Relaxed surfaces of Ta13Nb2 (P42/mnm)

Miller indices refer to the conventional cell with roughly a = 10.1 Å, c = 5.3 Å. A slab's termination, or an adsorbate's site, needn't be the most stable one. Unless it was free, the lattice is the bulk crystal's, which may come from another functional.

A (201) slab (12 Nb and 78 Ta atoms), relaxed in PBEsol:
90
Lattice="10.1096 0 0 0 14.6601 0 0 0 25.9454" pbc="T T F"
Ta 9.65 14.4 7.792
Ta 2.399 13.663 8.029
Nb 1.055 6.434 8.08
Ta 6.966 0.416 8.213
Ta 8.375 7.599 8.231
Ta 4.941 13.128 8.325
Ta 9.298 2.298 8.405
Ta 3.674 6.022 8.418
Ta 0.558 9.641 8.391
Ta 2.991 10.876 8.785
Ta 7.701 12.558 8.815
Ta 1.753 3.351 8.858
Ta 6.375 5.613 8.9
Ta 5.613 8.487 9.219
Ta 0.332 12.383 9.421
Nb 4.087 1.025 9.465
Nb 9.126 5.112 9.457
Ta 2.711 8.268 9.711
Ta 8.301 9.838 9.845
Ta 7.01 2.461 9.863
Ta 1.304 0.677 9.952
Ta 4.397 4.001 10.03
Ta 5.642 11.234 10.118
Ta 0.089 7.754 10.349
Ta 8.783 0.129 10.496
Ta 3.178 12.81 10.609
Ta 1.88 5.417 10.672
Ta 7.507 7.231 10.866
Nb 6.076 14.186 10.932
Ta 9.765 3.138 11.106
Ta 4.691 6.733 11.121
Nb 1.044 10.451 11.291
Ta 2.444 2.721 11.568
Ta 6.912 4.484 11.631
Ta 8.227 11.886 11.57
Ta 3.751 9.912 11.77
Ta 5.066 2.218 12.007
Ta 0.65 13.451 12.031
Ta 9.519 5.864 12.259
Ta 6.383 9.468 12.263
Ta 1.885 7.445 12.446
Ta 3.213 0.061 12.46
Ta 7.679 1.769 12.573
Ta 5.408 12.365 12.849
Nb 9.063 8.968 12.863
Ta 0.353 1.449 13.096
Nb 4.008 4.845 13.082
Ta 2.625 12.044 13.372
Ta 6.94 6.368 13.499
Ta 8.268 13.752 13.485
Ta 1.329 4.346 13.682
Ta 4.464 7.95 13.686
Ta 5.705 0.363 13.914
Ta 0.012 11.595 13.938
Ta 8.806 3.902 14.176
Ta 1.858 9.33 14.315
Ta 3.172 1.928 14.376
Ta 7.499 11.092 14.377
Nb 6.099 3.363 14.654
Ta 9.746 7.08 14.825
Ta 4.71 10.676 14.839
Nb 1.021 14.287 15.013
Ta 2.452 6.583 15.08
Ta 8.233 1.003 15.337
Ta 6.935 8.396 15.273
Ta 3.728 13.685 15.45
Ta 5.144 6.06 15.596
Ta 0.587 2.58 15.827
Ta 9.452 9.813 15.915
Ta 6.359 13.136 15.993
Ta 3.246 3.976 16.1
Ta 1.955 11.353 16.082
Ta 7.765 5.546 16.234
Ta 5.387 1.431 16.524
Nb 4.071 8.702 16.488
Nb 9.141 12.788 16.481
Ta 0.558 5.327 16.726
Ta 1.32 8.201 17.045
Ta 2.646 1.256 17.13
Ta 6.808 10.462 17.087
Ta 8.045 2.938 17.16
Ta 8.729 7.791 17.527
Ta 4.243 11.516 17.54
Ta 9.996 0.685 17.62
Ta 5.613 4.173 17.554
Ta 3.321 6.215 17.714
Ta 1.911 13.398 17.732
Ta 7.454 0.151 17.916
Nb 6.11 7.38 17.865
Ta 4.595 14.074 18.153

A (211) slab (12 Nb and 78 Ta atoms), relaxed in PBEsol with the first 35 atoms held:
90
Lattice="11.4185 0 0 -4.9357 13.8043 0 0 0 25.1679" pbc="T T F"
Ta 8.031 0.253 10.811
Ta 7.493 6.438 10.82
Ta -2.852 9.447 10.834
Nb 2.954 0.654 10.892
Ta 1.676 8.271 11.08
Ta 5.325 2.025 11.317
Ta 6.247 13.772 11.284
Ta 0.774 2.699 11.521
Ta 4.015 9.601 11.521
Ta 7.64 3.372 11.724
Ta 1.783 5.43 11.757
Ta 6.354 10.931 11.961
Nb -1.407 4.743 12.149
Ta 4.935 5.144 12.231
Ta -0.537 9.755 12.207
Ta 0.537 12.764 12.222
Ta 6.262 8.034 12.536
Ta -2.614 12.271 12.472
Ta 3.112 3.041 12.879
Ta -2.291 7.62 12.934
Nb 3.728 12.323 12.878
Ta 9.945 1.572 13.009
Ta 3.418 7.453 13.09
Ta 7.08 1.145 13.393
Ta 1.37 0.978 13.549
Ta 0.552 7.026 13.474
Ta 7.385 5.556 13.604
Nb 1.834 10.079 13.606
Ta 4.236 0.564 13.947
Ta -3.242 10.131 14.011
Ta 5.563 3.454 14.253
Nb 0.486 3.854 14.334
Ta 5.025 9.638 14.262
Ta 6.099 12.647 14.276
Ta -0.792 11.471 14.522
Nb 0.498 11.306 7.833
Ta 3.834 5.205 7.991
Ta -2.51 10.319 8.121
Ta -1.9 13.347 8.075
Ta 6.335 6.652 8.241
Ta 2.824 12.685 8.188
Ta 4.257 2.07 8.466
Ta 10.151 0.193 8.575
Ta -2.607 7.613 8.571
Ta 7.398 1.985 8.848
Ta 3.004 9.366 8.831
Nb 1.204 1.513 8.938
Ta 1.669 6.6 8.975
Ta 8.742 4.743 9.156
Ta -0.127 9.184 9.219
Ta 0.18 4.411 9.404
Ta 0.586 13.705 9.444
Nb 6.224 9.143 9.516
Ta 5.897 4.283 9.563
Ta -3.88 12.159 9.572
Ta 4.652 11.674 9.888
Ta 3.055 3.803 10.073
Ta -1.105 11.672 10.144
Ta 9.848 2.409 10.167
Nb 4.28 6.903 10.205
Ta 1.803 11.184 10.503
Ta -0.828 6.903 10.564
Ta 8.717 3.22 14.731
Ta 2.88 5.2 14.71
Ta 1.546 12.754 14.892
Ta -1.703 5.923 15.024
Ta 5.223 6.511 15.164
Ta -0.694 8.735 15.186
Ta 8.825 0.338 15.307
Nb 7.562 7.987 15.545
Ta 2.959 2.27 15.614
Ta 2.585 8.251 15.624
Ta -2.983 12.987 15.649
Ta -0.119 1.659 15.898
Ta 3.74 11.264 15.936
Nb 6.271 1.67 16.137
Ta 0.66 6.351 16.323
Ta 7.268 4.811 16.413
Ta 6.636 10.732 16.369
Ta 0.95 10.601 16.574
Ta -2.048 10.509 16.766
Nb -0.516 13.168 16.797
Ta 4.606 4.025 16.91
Ta 4.972 8.709 16.938
Ta -1.192 4.232 17.001
Ta 1.627 3.997 17.088
Ta 5.551 13.154 17.161
Ta 8.785 2.062 17.384
Ta 3.321 6.296 17.351
Ta 2.441 13.169 17.463
